Relaxed surfaces of Sn3Ga16Zn5SbAs23 (P1)

Miller indices refer to the conventional cell with roughly a = 8.1 Å, b = 5.7 Å, c = 24.3 Å, alpha = 90.0°, beta = 90.2°, gamma = 90.0°. A slab's termination, or an adsorbate's site, needn't be the most stable one. Unless it was free, the lattice is the bulk crystal's, which may come from another functional.

A (001) slab (23 As, 16 Ga, 1 Sb, 3 Sn and 5 Zn atoms), relaxed in r2SCAN with the first 25 atoms held:
48
Lattice="5.7416 0 0 -0.0061 8.1186 0 0 0 36.6635" pbc="T T F"
As 1.489 0.003 11.43
As 4.214 1.916 13.371
Sn 5.724 4.041 13.396
As 4.203 6.16 13.396
Ga 5.73 8.097 13.419
Ga 2.822 1.959 15.433
As 1.413 8.071 15.402
As 1.517 4.052 15.495
Zn 2.853 6.106 15.452
As 4.307 1.989 17.403
Ga 5.699 4.035 17.416
As 4.316 6.063 17.392
Ga -0.007 8.078 17.416
Ga 2.835 1.988 19.38
As 1.43 4.026 19.391
Ga 2.865 6.066 19.372
As 1.445 8.084 19.4
Ga 5.649 4.034 21.342
Zn 5.706 8.08 21.344
As 4.314 1.97 21.359
As 4.315 6.076 21.354
Ga 2.773 1.982 23.259
As 1.429 4.054 23.317
Ga 2.898 6.052 23.322
As 1.431 8.031 23.333
As 1.386 0.035 6.996
As 1.296 4.055 7.089
Ga 2.482 2.072 7.729
Zn 2.465 6.091 7.653
Ga 0.064 4.069 9.187
Sn 0.031 8.104 9.22
As 4.239 5.984 9.287
As 4.281 2.125 9.361
As 1.476 4.038 11.25
Zn 2.861 2.023 11.348
Ga 2.863 6.079 11.335
Ga 0.013 4.1 25.271
As 4.315 6.043 25.32
Ga 0.12 7.944 25.339
Sn 4.366 1.939 25.614
As 1.433 4.185 27.243
As 1.531 7.856 27.338
Zn 2.255 1.985 27.402
Ga 3.084 5.969 27.421
As 4.328 1.962 28.595
Ga 5.372 7.857 28.756
Sb 0.131 3.945 29.488
As 4.132 5.994 29.64

A (001) slab (23 As, 16 Ga, 1 Sb, 3 Sn and 5 Zn atoms), relaxed in r2SCAN with the first 31 atoms held:
48
Lattice="5.7416 0 0 -0.0061 8.1186 0 0 0 36.6553" pbc="T T F"
As 4.219 2.111 11.324
Ga 5.714 4.06 11.312
Sn 0.002 8.116 11.294
As 1.493 4.032 13.238
Ga 2.858 6.081 13.349
As 1.489 0.003 13.43
Zn 2.855 2.015 13.364
As 4.214 1.916 15.371
Sn 5.724 4.041 15.396
As 4.203 6.16 15.395
Ga 5.73 8.097 15.419
Ga 2.822 1.959 17.433
As 1.413 8.071 17.402
As 1.517 4.052 17.495
Zn 2.853 6.106 17.452
As 4.307 1.989 19.403
Ga 5.699 4.035 19.416
As 4.316 6.063 19.392
Ga -0.007 8.078 19.416
Ga 2.835 1.988 21.379
As 1.43 4.026 21.391
Ga 2.865 6.066 21.372
As 1.445 8.084 21.399
Ga 5.649 4.034 23.342
Zn 5.706 8.08 23.344
As 4.314 1.97 23.358
As 4.315 6.076 23.354
Ga 2.773 1.982 25.259
As 1.429 4.054 25.317
Ga 2.898 6.052 25.322
As 1.431 8.031 25.333
As 4.176 6.079 7.036
As 4.089 2.024 7.085
Sb 0.114 4.03 7.076
Ga 5.313 8.11 7.678
Zn 2.92 6.049 9.149
Ga 2.883 2.096 9.228
As 1.528 8.112 9.157
As 1.451 4.095 9.349
As 4.197 6.005 11.267
As 4.472 5.995 27.288
Sn 4.316 1.999 27.383
Ga 0.247 4.025 27.454
Ga 0.221 7.944 27.529
Ga 2.739 5.947 28.931
Zn 2.391 1.549 29.189
As 1.746 3.826 29.408
As 1.303 7.666 29.732

A (100) slab (46 As, 32 Ga, 2 Sb, 6 Sn and 10 Zn atoms), relaxed in r2SCAN with the first 48 atoms held:
96
Lattice="5.7416 0 0 0.0113 24.3081 0 0 0 28.5964" pbc="T T F"
As 1.516 2.137 11.215
Ga 0.068 4.123 11.202
As 1.45 6.129 11.164
Ga 0.11 8.206 11.172
As 1.449 10.252 11.2
Zn 5.723 12.241 11.241
As 1.462 14.185 11.236
Ga 0.011 16.168 11.221
As 1.43 18.183 11.205
Ga 5.748 20.166 11.223
As 1.501 22.155 11.238
Sn 0.02 24.29 11.224
As 4.238 4.113 13.147
Ga 2.894 2.024 13.249
Zn 2.784 6.078 13.166
As 4.325 12.235 13.249
Ga 2.833 18.161 13.212
As 4.225 20.222 13.16
Sn 4.272 8.182 13.252
Ga 2.784 10.335 13.269
Ga 2.846 14.214 13.259
As 4.318 16.19 13.251
Zn 2.866 22.23 13.251
As 4.231 24.27 13.338
As 1.488 1.972 15.294
Sb 0.02 4.154 15.3
As 1.581 6.293 15.259
Ga 0.053 8.28 15.35
As 1.44 10.286 15.341
Ga 5.661 12.26 15.312
As 1.441 14.211 15.296
Ga 5.71 16.186 15.296
As 1.528 18.108 15.305
Sn 5.735 20.207 15.285
As 1.504 22.364 15.267
Ga 5.726 24.29 15.287
As 4.211 0.034 17.228
Zn 2.863 2.051 17.315
Ga 2.933 6.214 17.34
As 4.328 8.235 17.329
Ga 2.909 10.29 17.339
Ga 2.876 14.239 17.336
As 4.328 16.219 17.325
Ga 2.869 22.262 17.316
As 4.21 4.088 17.418
As 4.326 12.257 17.355
Zn 2.865 18.159 17.359
As 4.215 20.216 17.404
As 1.564 2.074 6.949
As 1.612 18.074 6.894
Sb 5.596 4.118 6.987
As 1.629 6.12 7.011
As 1.563 10.166 7.046
As 1.584 14.153 7.049
As 1.69 22.372 6.98
Ga 0.413 0.08 7.62
Sn 0.398 20.198 7.592
Ga 0.416 8.13 7.661
Ga 0.364 12.168 7.736
Ga 0.361 16.132 7.692
As 4.21 0.07 9.1
Zn 2.78 2.12 9.083
Ga 2.876 6.074 9.135
Ga 2.876 10.162 9.134
Zn 2.782 18.158 9.141
As 4.295 8.128 9.217
Ga 2.858 14.185 9.178
As 4.269 16.205 9.244
Ga 2.9 22.287 9.17
As 4.285 4.057 9.278
As 4.264 12.173 9.279
As 4.195 20.191 9.285
As 1.472 2.158 19.31
As 1.42 6.172 19.304
As 1.38 10.278 19.284
As 1.398 14.223 19.304
As 1.375 18.249 19.28
Ga 5.718 8.22 19.422
Ga 5.711 16.238 19.387
Ga 5.673 20.238 19.444
As 1.486 22.174 19.354
Sn 5.719 24.305 19.418
Ga 5.72 4.128 19.451
Zn 5.623 12.29 19.472
Ga 3.22 18.275 20.829
Ga 3.29 2.007 20.911
Ga 3.122 10.647 20.937
Ga 3.222 14.358 20.854
Zn 3.086 5.68 20.977
Zn 3.269 22.27 20.97
Sn 3.841 8.158 21.337
As 4.451 16.305 21.514
As 4.421 20.234 21.529
As 4.544 3.949 21.595
As 4.438 12.436 21.659
As 4.393 24.303 21.658

A (001) slab (23 As, 16 Ga, 1 Sb, 3 Sn and 5 Zn atoms), relaxed in r2SCAN with the first 24 atoms held:
48
Lattice="5.7416 0 0 -0.0061 8.1186 0 0 0 36.6553" pbc="T T F"
As 4.094 2.022 5.835
Sb 0.118 4.028 5.827
As 4.179 6.076 5.787
Ga 5.315 8.107 6.432
Zn 2.927 6.047 7.904
As 1.532 8.109 7.909
Ga 2.885 2.093 7.977
As 1.455 4.094 8.1
As 4.211 6.002 10.018
Sn 0.002 8.116 10.044
As 4.219 2.111 10.074
Ga 5.714 4.06 10.062
As 1.493 4.032 11.988
Zn 2.855 2.015 12.114
Ga 2.858 6.081 12.099
As 1.489 0.003 12.18
As 4.214 1.916 14.121
Sn 5.724 4.041 14.146
As 4.203 6.16 14.145
Ga 5.73 8.097 14.169
Ga 2.822 1.959 16.183
As 1.517 4.052 16.245
Zn 2.853 6.106 16.202
As 1.413 8.071 16.152
As 4.324 6.071 18.141
As 4.303 1.994 18.155
Ga 5.705 4.035 18.164
Ga 0.005 8.088 18.176
Ga 2.851 1.993 20.144
As 1.431 4.036 20.139
Ga 2.861 6.082 20.117
As 1.437 8.096 20.176
As 4.32 1.971 22.116
Ga 5.647 4.049 22.088
As 4.312 6.109 22.095
Zn 0.012 8.095 22.172
Ga 2.836 2.02 24.04
As 1.449 4.051 24.018
Ga 2.895 6.082 24.076
As 1.416 8.101 24.222
As 4.513 5.98 26.032
Ga 0.292 3.979 26.148
Sn 4.203 2.104 26.289
Ga 0.154 7.973 26.385
Ga 2.788 5.834 27.672
As 2.003 3.578 27.97
Zn 2.463 1.219 28.104
As 1.234 7.417 28.578

A (001) slab (23 As, 16 Ga, 1 Sb, 3 Sn and 5 Zn atoms), relaxed in r2SCAN with the first 24 atoms held:
48
Lattice="5.7416 0 0 -0.0061 8.1186 0 0 0 36.6553" pbc="T T F"
As 1.305 7.67 5.674
As 1.741 3.83 5.994
Zn 2.391 1.555 6.217
Ga 2.738 5.948 6.474
Ga 0.222 7.944 7.877
Sn 4.318 1.998 8.024
Ga 0.247 4.026 7.951
As 4.471 5.995 8.117
Ga 2.773 1.982 10.147
As 1.429 4.054 10.089
Ga 2.898 6.052 10.084
As 1.431 8.031 10.072
As 4.314 1.97 12.047
Ga 5.649 4.034 12.063
As 4.315 6.076 12.051
Zn 5.706 8.08 12.062
Ga 2.835 1.988 14.026
As 1.43 4.026 14.014
Ga 2.865 6.066 14.033
As 1.445 8.084 14.006
As 4.307 1.989 16.002
Ga 5.699 4.035 15.989
As 4.316 6.063 16.013
Ga -0.007 8.078 15.989
As 1.514 4.049 17.907
Ga 2.83 1.957 17.983
Zn 2.854 6.104 17.965
As 1.407 8.071 18.001
As 4.208 1.915 20.043
Sn 5.726 4.038 20.017
As 4.202 6.156 20.017
Ga 5.732 8.094 20
As 1.491 0.003 21.968
Zn 2.864 2.02 22.081
Ga 2.852 6.074 22.083
As 1.477 4.029 22.164
As 4.207 2.097 24.114
Ga 5.695 4.059 24.109
Sn 0.006 8.103 24.116
As 4.185 6.004 24.161
As 1.439 4.088 26.069
Ga 2.867 2.086 26.206
Zn 2.91 6.041 26.283
As 1.516 8.101 26.264
Ga 5.297 8.1 27.74
As 4.081 2.016 28.343
Sb 0.109 4.02 28.348
As 4.168 6.069 28.394

A (001) slab with H added as an adsorbate (46 As, 32 Ga, 1 H, 2 Sb, 6 Sn and 10 Zn atoms), relaxed in r2SCAN with the first 48 atoms held:
97
Lattice="5.7355 8.1186 0 -5.7476 8.1186 0 0 0 36.6553" pbc="T T F"
Sb 0.118 4.028 5.827
As -1.563 6.076 5.787
As 4.179 6.076 5.787
As -1.653 10.14 5.835
As 4.088 10.14 5.835
Sb 0.112 12.147 5.827
Ga -0.426 8.107 6.432
Ga 5.315 8.107 6.432
Zn -2.815 6.047 7.904
Zn 2.927 6.047 7.904
As -4.209 8.109 7.909
As 1.532 8.109 7.909
Ga -2.863 10.212 7.977
Ga 2.879 10.212 7.977
As 1.455 4.094 8.1
As 1.449 12.212 8.1
As -1.531 6.002 10.018
As 4.211 6.002 10.018
Sn -5.739 8.116 10.044
Sn 0.002 8.116 10.044
Ga -0.027 4.06 10.062
As -1.528 10.23 10.074
As 4.213 10.23 10.074
Ga -0.033 12.179 10.062
As 1.493 4.032 11.988
As 1.487 12.151 11.988
Ga -2.884 6.081 12.099
Ga 2.858 6.081 12.099
Zn -2.893 10.134 12.114
Zn 2.849 10.134 12.114
As -4.258 8.121 12.18
As 1.483 8.121 12.18
Sn -0.017 4.041 14.146
As -1.538 6.16 14.145
As 4.203 6.16 14.145
As -1.534 10.035 14.121
As 4.208 10.035 14.121
Sn -0.024 12.16 14.146
Ga -0.011 8.097 14.169
Ga -0.017 16.215 14.169
As 1.517 4.052 16.245
Zn -2.888 6.106 16.202
Zn 2.853 6.106 16.202
As -4.329 8.071 16.152
As 1.413 8.071 16.152
Ga -2.926 10.078 16.183
Ga 2.815 10.078 16.183
As 1.511 12.17 16.245
As -1.418 6.062 18.137
As -1.425 14.178 18.137
Ga -0.034 4.029 18.175
Ga 0.005 8.079 18.166
As -1.44 10.106 18.153
As 4.297 10.108 18.161
Ga -0.037 12.149 18.177
Ga -0.01 16.2 18.161
Ga -2.878 6.059 20.113
Ga 2.865 6.06 20.114
As -4.298 8.085 20.138
Ga -2.897 10.107 20.137
As 1.43 4.021 20.159
As 1.445 8.082 20.151
Ga 2.844 10.107 20.154
As 1.426 12.139 20.166
Ga -0.066 4.039 22.142
As -1.428 6.068 22.086
Zn -0.023 8.076 22.103
Zn 5.698 8.092 22.082
As -1.421 10.094 22.105
As 4.308 10.107 22.138
Ga -0.068 12.146 22.145
As -1.416 14.187 22.074
Ga -2.863 6.031 24.043
Ga 2.934 6.09 24.05
As -4.285 8.046 24.014
Ga -2.95 10.098 24.002
As 1.463 4.064 24.119
As 1.457 8.063 24.064
Ga 2.826 10.113 24.109
As 1.376 12.136 24.186
As -1.322 6.021 26.031
Ga 0.153 8.017 26.109
Ga -5.445 8.141 26.146
As -1.302 14.29 26.073
Sn -1.358 2.068 26.241
Sn -1.476 10.072 26.163
Ga 0.281 4.164 26.284
Ga 0.122 12.288 26.37
Ga -3.036 6.076 27.708
Ga 2.731 6.104 27.739
Zn 2.457 10.536 27.941
Zn -3.357 10.545 27.991
As 1.61 8.211 28.117
As -3.943 8.259 28.122
As 1.284 4.41 28.532
As 1.253 12.495 28.541
H 0.613 7.885 29.206

A (001) slab (46 As, 32 Ga, 2 Sb, 6 Sn and 10 Zn atoms), relaxed in r2SCAN with the first 48 atoms held:
96
Lattice="5.7355 8.1186 0 -5.7476 8.1186 0 0 0 36.6553" pbc="T T F"
As -4.436 7.67 5.674
As 1.305 7.67 5.674
As 1.741 3.83 5.994
As 1.735 11.949 5.994
Zn -3.357 9.674 6.217
Zn 2.385 9.674 6.217
Ga -3.003 5.948 6.474
Ga 2.738 5.948 6.474
Ga -5.52 7.944 7.877
Ga 0.222 7.944 7.877
Ga 0.247 4.026 7.951
Sn -1.43 10.117 8.024
Sn 4.312 10.117 8.024
Ga 0.241 12.145 7.951
As -1.271 5.995 8.117
As -1.277 14.114 8.117
As 1.429 4.054 10.089
Ga -2.844 6.052 10.084
Ga 2.898 6.052 10.084
As -4.31 8.031 10.072
As 1.431 8.031 10.072
Ga -2.975 10.1 10.147
Ga 2.767 10.1 10.147
As 1.423 12.172 10.089
As -1.433 10.089 12.047
As 4.308 10.089 12.047
Ga -0.092 4.034 12.063
As -1.427 6.076 12.051
Zn -0.036 8.08 12.062
Zn 5.706 8.08 12.062
Ga -0.098 12.152 12.063
As -1.433 14.195 12.051
As 1.43 4.026 14.014
Ga -2.877 6.066 14.033
Ga 2.865 6.066 14.033
As -4.297 8.084 14.006
As 1.445 8.084 14.006
Ga -2.913 10.107 14.026
Ga 2.828 10.107 14.026
As 1.424 12.144 14.014
Ga -0.043 4.035 15.989
As -1.425 6.063 16.013
Ga -0.007 8.078 15.989
As -1.441 10.108 16.002
As 4.301 10.108 16.002
Ga -0.049 12.153 15.989
As -1.431 14.182 16.013
Ga -0.013 16.196 15.989
As 1.514 4.05 17.906
As 1.508 12.169 17.906
Zn -2.886 6.106 17.965
Zn 2.855 6.106 17.965
As -4.334 8.072 18
As 1.408 8.072 18
Ga -2.916 10.077 17.983
Ga 2.826 10.077 17.983
Sn -0.014 4.04 20.016
As -1.539 6.159 20.015
As 4.203 6.159 20.016
Ga -0.007 8.096 19.999
As -1.539 10.035 20.042
As 4.203 10.035 20.042
Sn -0.02 12.159 20.016
Ga -0.013 16.215 19.999
As -4.256 8.123 21.968
As 1.486 8.123 21.968
Ga -2.885 6.076 22.084
Ga 2.856 6.076 22.084
Zn -2.881 10.141 22.079
Zn 2.86 10.141 22.079
As 1.477 4.031 22.161
As 1.471 12.15 22.161
Ga -0.042 4.063 24.109
Sn -5.735 8.107 24.116
Sn 0.006 8.106 24.115
As -1.54 10.219 24.113
As 4.201 10.22 24.112
Ga -0.049 12.181 24.11
As -1.556 6.006 24.162
As 4.185 6.006 24.163
As 1.439 4.092 26.068
As 1.434 12.212 26.069
Ga -2.879 10.209 26.207
Ga 2.863 10.21 26.206
Zn -2.829 6.048 26.287
Zn 2.91 6.048 26.286
As -4.228 8.105 26.263
As 1.515 8.107 26.262
Ga -0.446 8.104 27.74
Ga 5.296 8.105 27.742
As -1.665 10.141 28.342
As 4.074 10.142 28.342
Sb 0.108 12.144 28.349
Sb 0.114 4.025 28.351
As -1.573 6.073 28.394
As 4.168 6.072 28.393

A (001) slab with O added as an adsorbate (46 As, 32 Ga, 1 O, 2 Sb, 6 Sn and 10 Zn atoms), relaxed in r2SCAN with the first 48 atoms held:
97
Lattice="5.7355 8.1186 0 -5.7476 8.1186 0 0 0 36.6553" pbc="T T F"
Sb 0.118 4.028 5.827
As -1.563 6.076 5.787
As 4.179 6.076 5.787
As -1.653 10.14 5.835
As 4.088 10.14 5.835
Sb 0.112 12.147 5.827
Ga -0.426 8.107 6.432
Ga 5.315 8.107 6.432
Zn -2.815 6.047 7.904
Zn 2.927 6.047 7.904
As -4.209 8.109 7.909
As 1.532 8.109 7.909
Ga -2.863 10.212 7.977
Ga 2.879 10.212 7.977
As 1.455 4.094 8.1
As 1.449 12.212 8.1
As -1.531 6.002 10.018
As 4.211 6.002 10.018
Sn -5.739 8.116 10.044
Sn 0.002 8.116 10.044
Ga -0.027 4.06 10.062
As -1.528 10.23 10.074
As 4.213 10.23 10.074
Ga -0.033 12.179 10.062
As 1.493 4.032 11.988
As 1.487 12.151 11.988
Ga -2.884 6.081 12.099
Ga 2.858 6.081 12.099
Zn -2.893 10.134 12.114
Zn 2.849 10.134 12.114
As -4.258 8.121 12.18
As 1.483 8.121 12.18
Sn -0.017 4.041 14.146
As -1.538 6.16 14.145
As 4.203 6.16 14.145
As -1.534 10.035 14.121
As 4.208 10.035 14.121
Sn -0.024 12.16 14.146
Ga -0.011 8.097 14.169
Ga -0.017 16.215 14.169
As 1.517 4.052 16.245
Zn -2.888 6.106 16.202
Zn 2.853 6.106 16.202
As -4.329 8.071 16.152
As 1.413 8.071 16.152
Ga -2.926 10.078 16.183
Ga 2.815 10.078 16.183
As 1.511 12.17 16.245
As -1.42 6.065 18.14
As -1.434 10.104 18.138
As -1.429 14.183 18.148
Ga -0.037 4.03 18.163
Ga 0.014 8.075 18.182
As 4.294 10.107 18.16
Ga -0.041 12.151 18.161
Ga -0.002 16.198 18.179
As 1.433 4.022 20.138
Ga -2.88 6.07 20.113
Ga 2.867 6.076 20.13
Ga -2.898 10.098 20.104
As 1.426 12.144 20.136
As -4.303 8.085 20.184
As 1.437 8.084 20.189
Ga 2.849 10.095 20.154
Ga -0.115 4.02 22.067
As -1.413 6.093 22.08
As 4.297 6.107 22.132
As -1.395 10.072 22.055
As 4.306 10.053 22.138
Ga -0.106 12.178 22.075
Zn -5.715 8.078 22.188
Zn 0.03 8.064 22.201
Ga -3.003 10.108 23.83
As 1.414 4.04 24.015
As 1.502 12.152 23.959
Ga -2.761 6.034 24.093
Ga 2.851 6.102 24.099
Ga 2.818 10.065 24.077
As -4.269 8.05 24.267
As 1.331 8.077 24.315
As -1.231 5.802 26.107
Sn -1.751 10.732 26.09
Ga 0.401 12.235 26.071
As -1.235 14.133 26.056
Ga 0.33 3.822 26.195
Sn 4.214 10.109 26.294
Ga 0.148 7.77 26.546
Ga -5.502 7.944 26.459
O -1.123 9.066 27.157
Ga -3.018 5.651 27.704
Ga 2.818 5.659 27.738
As 2.144 3.346 27.902
As 1.843 11.554 27.994
Zn -2.736 8.798 28.094
Zn 2.471 9.2 28.056
As -4.449 7.351 28.643
As 1.33 7.274 28.682

A (001) slab with O added as an adsorbate (46 As, 32 Ga, 1 O, 2 Sb, 6 Sn and 10 Zn atoms), relaxed in r2SCAN with the first 48 atoms held:
97
Lattice="5.7355 8.1186 0 -5.7476 8.1186 0 0 0 36.6553" pbc="T T F"
Sb 0.118 4.028 5.827
As -1.563 6.076 5.787
As 4.179 6.076 5.787
As -1.653 10.14 5.835
As 4.088 10.14 5.835
Sb 0.112 12.147 5.827
Ga -0.426 8.107 6.432
Ga 5.315 8.107 6.432
Zn -2.815 6.047 7.904
Zn 2.927 6.047 7.904
As -4.209 8.109 7.909
As 1.532 8.109 7.909
Ga -2.863 10.212 7.977
Ga 2.879 10.212 7.977
As 1.455 4.094 8.1
As 1.449 12.212 8.1
As -1.531 6.002 10.018
As 4.211 6.002 10.018
Sn -5.739 8.116 10.044
Sn 0.002 8.116 10.044
Ga -0.027 4.06 10.062
As -1.528 10.23 10.074
As 4.213 10.23 10.074
Ga -0.033 12.179 10.062
As 1.493 4.032 11.988
As 1.487 12.151 11.988
Ga -2.884 6.081 12.099
Ga 2.858 6.081 12.099
Zn -2.893 10.134 12.114
Zn 2.849 10.134 12.114
As -4.258 8.121 12.18
As 1.483 8.121 12.18
Sn -0.017 4.041 14.146
As -1.538 6.16 14.145
As 4.203 6.16 14.145
As -1.534 10.035 14.121
As 4.208 10.035 14.121
Sn -0.024 12.16 14.146
Ga -0.011 8.097 14.169
Ga -0.017 16.215 14.169
As 1.517 4.052 16.245
Zn -2.888 6.106 16.202
Zn 2.853 6.106 16.202
As -4.329 8.071 16.152
As 1.413 8.071 16.152
Ga -2.926 10.078 16.183
Ga 2.815 10.078 16.183
As 1.511 12.17 16.245
As -1.422 6.061 18.142
As 4.307 10.112 18.137
As -1.428 14.183 18.145
Ga -0.027 4.037 18.183
Ga -0.001 8.081 18.158
As -1.445 10.11 18.164
Ga -0.041 12.153 18.181
Ga 0.001 16.2 18.162
Ga -2.878 6.067 20.116
Ga 2.867 6.054 20.122
As -4.297 8.086 20.148
As 1.445 8.086 20.137
Ga 2.84 10.113 20.099
As 1.43 4.024 20.181
Ga -2.893 10.115 20.156
As 1.423 12.147 20.177
As -1.398 1.981 22.049
Zn -0.068 8.098 22.046
As -1.411 6.061 22.086
As -1.461 14.166 22.127
Zn -0.059 16.164 22.075
Ga -0.053 4.04 22.171
As -1.437 10.129 22.157
Ga -0.053 12.158 22.174
Ga 2.725 10.101 23.812
As 1.418 8.041 24.009
As -4.232 8.062 23.97
Ga 2.829 5.986 24.075
Ga -2.746 6.103 24.099
Ga -2.955 10.154 24.086
As 1.471 12.176 24.238
As 1.286 4.007 24.292
As -1.263 14.156 26.023
As -1.27 6.316 26.149
Ga -5.343 7.91 26.069
Sn 3.96 9.403 26.07
Ga 0.344 8.273 26.2
Sn -1.433 10.186 26.222
Ga 0.071 4.313 26.54
Ga 0.274 12.287 26.453
O -1.162 2.98 27.124
Ga -3.078 6.418 27.744
Ga 2.809 6.356 27.727
As 2.14 8.669 27.932
Zn -3.382 10.785 27.932
As -4.163 8.516 28.141
Zn 2.973 11.296 28.102
As 1.369 4.674 28.614
As 1.288 12.776 28.65

A (001) slab (46 As, 32 Ga, 2 Sb, 6 Sn and 10 Zn atoms), relaxed in r2SCAN with the first 48 atoms held:
96
Lattice="5.7355 8.1186 0 -5.7476 8.1186 0 0 0 36.6553" pbc="T T F"
Sb 0.118 4.028 5.827
As -1.563 6.076 5.787
As 4.179 6.076 5.787
As -1.653 10.14 5.835
As 4.088 10.14 5.835
Sb 0.112 12.147 5.827
Ga -0.426 8.107 6.432
Ga 5.315 8.107 6.432
Zn -2.815 6.047 7.904
Zn 2.927 6.047 7.904
As -4.209 8.109 7.909
As 1.532 8.109 7.909
Ga -2.863 10.212 7.977
Ga 2.879 10.212 7.977
As 1.455 4.094 8.1
As 1.449 12.212 8.1
As -1.531 6.002 10.018
As 4.211 6.002 10.018
Sn -5.739 8.116 10.044
Sn 0.002 8.116 10.044
Ga -0.027 4.06 10.062
As -1.528 10.23 10.074
As 4.213 10.23 10.074
Ga -0.033 12.179 10.062
As 1.493 4.032 11.988
As 1.487 12.151 11.988
Ga -2.884 6.081 12.099
Ga 2.858 6.081 12.099
Zn -2.893 10.134 12.114
Zn 2.849 10.134 12.114
As -4.258 8.121 12.18
As 1.483 8.121 12.18
Sn -0.017 4.041 14.146
As -1.538 6.16 14.145
As 4.203 6.16 14.145
As -1.534 10.035 14.121
As 4.208 10.035 14.121
Sn -0.024 12.16 14.146
Ga -0.011 8.097 14.169
Ga -0.017 16.215 14.169
As 1.517 4.052 16.245
Zn -2.888 6.106 16.202
Zn 2.853 6.106 16.202
As -4.329 8.071 16.152
As 1.413 8.071 16.152
Ga -2.926 10.078 16.183
Ga 2.815 10.078 16.183
As 1.511 12.17 16.245
As -1.42 6.066 18.141
As -1.426 14.185 18.141
Ga -0.037 4.03 18.164
Ga 0.004 8.082 18.176
As -1.446 10.108 18.155
As 4.295 10.108 18.154
Ga -0.043 12.149 18.164
Ga -0.002 16.201 18.176
As 1.428 4.028 20.14
Ga -2.881 6.073 20.117
Ga 2.861 6.074 20.117
Ga -2.899 10.103 20.144
Ga 2.843 10.103 20.143
As 1.422 12.146 20.139
As -4.306 8.088 20.177
As 1.435 8.088 20.177
Ga -0.097 4.036 22.088
As -1.432 6.097 22.096
As -1.431 10.078 22.115
As 4.312 10.078 22.114
Ga -0.104 12.155 22.087
As -1.437 14.216 22.095
Zn 0.008 8.083 22.17
Zn 0.003 16.202 22.171
As 1.447 4.035 24.015
Ga -2.913 10.123 24.042
Ga 2.828 10.123 24.039
As 1.441 12.153 24.013
Ga -2.851 6.066 24.073
Ga 2.892 6.064 24.073
As -4.327 8.086 24.22
As 1.416 8.086 24.218
As -1.233 5.962 26.028
As -1.238 14.08 26.027
Ga 0.286 3.96 26.143
Ga 0.28 12.077 26.139
Sn -1.549 10.201 26.294
Sn 4.192 10.205 26.289
Ga 0.156 7.948 26.38
Ga -5.589 7.951 26.385
Ga -2.958 5.813 27.668
Ga 2.787 5.811 27.667
As 2.001 3.556 27.964
As 1.997 11.673 27.959
Zn -3.288 9.316 28.107
Zn 2.458 9.315 28.106
As -4.512 7.395 28.578
As 1.232 7.395 28.574
